Relaxed surfaces of PbCu3S4 (I-42m)

Miller indices refer to the conventional cell with roughly a = 5.5 Å, c = 10.8 Å. A slab's termination, or an adsorbate's site, needn't be the most stable one. Unless it was free, the lattice is the bulk crystal's, which may come from another functional.

A (102) slab (15 Cu, 5 Pb and 20 S atoms), relaxed in r2SCAN:
40
Lattice="5.4159 0 0 0 15.3319 0 0 0 22.4637" pbc="T T F"
Pb 5.016 0.028 6.977
S 0.979 5.774 7.272
S 1.423 1.898 7.448
S 1.376 13.44 7.422
S 1.209 9.691 7.518
Cu 0.376 3.744 7.862
Cu 0.353 7.766 7.872
Cu 0.296 11.612 7.883
S 3.876 11.577 9.107
Pb 2.702 5.76 9.228
Cu 2.655 9.632 9.215
Cu 2.668 1.797 9.312
S 4.146 3.569 9.337
Cu 2.643 13.557 9.256
S 4.17 7.961 9.367
S 4.013 15.322 9.479
S 1.226 1.932 11.085
Cu 0.026 0.002 11.217
Cu 5.359 3.84 11.232
Cu 0.026 7.677 11.247
S 1.537 9.403 11.228
Pb 5.405 11.506 11.232
S 1.537 13.608 11.236
S 1.226 5.747 11.379
S 4.013 7.689 12.985
S 4.146 4.11 13.126
S 4.17 15.05 13.096
Pb 2.702 1.919 13.236
Cu 2.668 5.882 13.151
Cu 2.643 9.454 13.207
Cu 2.655 13.379 13.248
S 3.876 11.434 13.357
Cu 0.376 3.935 14.602
Cu 0.296 11.399 14.581
Cu 0.353 15.245 14.591
S 1.209 13.32 14.946
S 1.423 5.782 15.016
S 1.376 9.571 15.042
S 0.979 1.905 15.192
Pb 5.016 7.652 15.486
